Relaxed structures: Pnnm InS(010) on R3m InGaZnO4(11-20)

3 cells of InS(010) on 1 of InGaZnO4(11-20), with [101] along [1-100]; the film is strained by −3.2% and −4.7% in the plane and +2.8% along its normal. The learned potential PET-MAD placed the film on the substrate, for up to three pairs of terminations. DFT then relaxed up to 6 Å on each side of the interface, with the rest of the substrate held and the rest of the film rigid, and the same atoms of each slab alone.

The interface (11 Ga, 41 In, 44 O, 30 S and 11 Zn atoms), relaxed in r2SCAN+rVV10:
137
Lattice="5.7329 0 0 1.911 8.5737 0 0 0 57.6" pbc="T T F"
O 3.889 4.18 6.647
O 3.836 7.833 6.677
O 6.046 2.14 6.758
O 1.783 5.733 6.79
In 1.935 3.436 6.905
Ga 3.629 6.018 6.919
Zn 0.366 0.28 7.017
O 2.913 2 8.318
In 4.801 3.05 8.319
O 6.76 8.067 8.286
Zn 4.828 8.566 8.3
Ga 6.657 6.088 8.4
O 4.77 6.097 8.463
O 6.613 4.138 8.632
O 5.711 1.94 10.048
O 3.788 4.095 10.042
O 3.869 8.072 10.012
In 1.912 2.963 10.075
Ga 3.816 6.053 10.079
O 1.916 6.177 10.057
Zn 1.932 8.552 10.068
Zn 2.866 0.006 11.704
O 2.866 1.974 11.704
In 4.777 3.033 11.704
O 0.956 4.107 11.704
O 4.777 6.074 11.704
Ga 6.688 6.055 11.704
O 6.688 8.024 11.704
Zn 5.733 0.006 13.359
O 5.733 1.974 13.359
In 1.911 3.033 13.359
O 3.822 4.107 13.359
O 1.911 6.074 13.359
Ga 3.822 6.055 13.359
O 3.822 8.024 13.359
Zn 2.866 0.006 15.014
O 2.866 1.974 15.014
In 4.777 3.033 15.014
O 0.956 4.107 15.014
O 4.777 6.074 15.014
Ga 6.688 6.055 15.014
O 6.688 8.024 15.014
Zn 5.733 0.006 16.669
O 5.733 1.974 16.669
In 1.911 3.033 16.669
O 3.822 4.107 16.669
O 1.911 6.074 16.669
Ga 3.822 6.055 16.669
O 3.822 8.024 16.669
Zn 2.866 0.006 18.324
O 2.866 1.974 18.324
In 4.777 3.033 18.324
O 0.956 4.107 18.324
O 4.777 6.074 18.324
Ga 6.688 6.055 18.324
O 6.688 8.024 18.324
In 1.905 3.017 19.94
O 5.721 1.952 19.969
O 3.807 4.115 19.957
O 1.901 6.113 20.003
Ga 3.817 6.059 19.978
O 3.836 8.029 19.986
Zn 1.924 8.551 19.968
O 6.646 4.132 21.54
O 2.817 1.906 21.584
In 4.753 2.998 21.591
O 4.782 6.183 21.637
Ga 6.699 6.065 21.71
O 6.75 8.034 21.688
Zn 4.788 8.512 21.688
In 1.905 3.124 23.116
O 3.781 4.07 23.077
Zn 0.036 0.145 23.237
O 5.694 2.145 23.339
Ga 3.799 5.962 23.269
O 1.878 5.905 23.401
O 3.832 8.002 23.428
In 4.81 2.927 25.25
S 4.689 5.596 25.345
S 2.266 2.55 25.437
S 6.945 8.527 25.369
In 4.27 8.552 25.48
In 1.423 6.044 25.585
In 5.264 2.458 28.102
In 2.129 5.237 28.187
In 4.554 8.138 28.215
S 2.093 2.712 28.573
S 4.637 5.573 28.567
S 7.125 8.469 28.579
S 4.937 2.733 30.679
S 1.752 5.591 30.679
S 4.3 8.449 30.679
In 2.423 2.408 31.053
In 4.971 5.266 31.053
In 7.519 8.124 31.053
In 4.924 0.091 33.688
In 1.739 2.949 33.688
In 4.287 5.807 33.688
S 4.959 2.627 34.058
S 1.774 5.485 34.058
S 4.322 8.342 34.058
S 2.091 2.63 36.184
S 4.639 5.488 36.184
S 7.187 8.346 36.184
In 2.057 0.095 36.552
In 4.605 2.953 36.552
In 1.42 5.811 36.552
In 5.29 2.411 39.188
In 2.105 5.269 39.188
In 4.653 8.127 39.188
S 2.071 2.737 39.56
S 4.619 5.595 39.56
S 7.167 8.453 39.56
S 4.937 2.733 41.678
S 1.752 5.591 41.678
S 4.3 8.449 41.678
In 2.423 2.408 42.053
In 4.971 5.266 42.053
In 7.519 8.124 42.053
In 4.924 0.091 44.688
In 1.739 2.949 44.688
In 4.287 5.807 44.688
S 4.959 2.627 45.058
S 1.774 5.485 45.058
S 4.322 8.342 45.058
S 2.094 2.628 47.192
S 4.642 5.486 47.192
S 7.19 8.344 47.192
In 2.054 0.102 47.548
In 4.602 2.96 47.548
In 1.417 5.818 47.548
In 5.491 2.144 50.043
In 2.306 5.002 50.043
In 4.854 7.86 50.043
S 1.926 2.78 50.984
S 4.474 5.638 50.984
S 7.022 8.496 50.984

The strained slab of Pnnm InS(010) alone (30 In and 30 S atoms), relaxed in r2SCAN+rVV10:
60
Lattice="5.7329 0 0 1.911 8.5737 0 0 0 40.32" pbc="T T F"
S 2.231 2.587 7.012
S 4.778 5.445 7.013
S 7.325 8.304 7.014
In 1.792 0.413 8.018
In 4.341 3.271 8.017
In 6.888 6.13 8.018
In 5.267 2.443 10.483
In 2.082 5.301 10.483
In 4.63 8.159 10.483
S 2.045 2.77 10.845
S 4.593 5.628 10.845
S 7.141 8.486 10.845
S 4.91 2.772 12.971
S 1.726 5.63 12.971
S 4.274 8.488 12.971
In 2.397 2.447 13.346
In 4.944 5.305 13.346
In 7.492 8.163 13.346
In 4.897 0.13 15.981
In 1.713 2.988 15.981
In 4.261 5.846 15.981
S 4.932 2.666 16.351
S 1.747 5.524 16.351
S 4.295 8.382 16.351
S 2.064 2.669 18.476
S 4.612 5.527 18.476
S 7.16 8.385 18.476
In 2.03 0.134 18.845
In 4.578 2.992 18.845
In 1.393 5.85 18.845
In 5.263 2.45 21.48
In 2.078 5.308 21.48
In 4.626 8.166 21.48
S 2.044 2.776 21.853
S 4.592 5.634 21.853
S 7.14 8.492 21.853
S 4.91 2.772 23.971
S 1.726 5.63 23.971
S 4.274 8.488 23.971
In 2.397 2.447 24.346
In 4.944 5.305 24.346
In 7.492 8.163 24.346
In 4.897 0.13 26.981
In 1.713 2.988 26.981
In 4.261 5.846 26.981
S 4.932 2.666 27.351
S 1.747 5.524 27.351
S 4.295 8.382 27.351
S 2.067 2.667 29.485
S 4.615 5.525 29.485
S 7.163 8.383 29.485
In 2.028 0.141 29.84
In 4.576 2.999 29.84
In 1.391 5.857 29.84
In 5.464 2.183 32.336
In 2.279 5.041 32.336
In 4.827 7.899 32.336
S 1.899 2.819 33.277
S 4.447 5.677 33.277
S 6.995 8.535 33.277
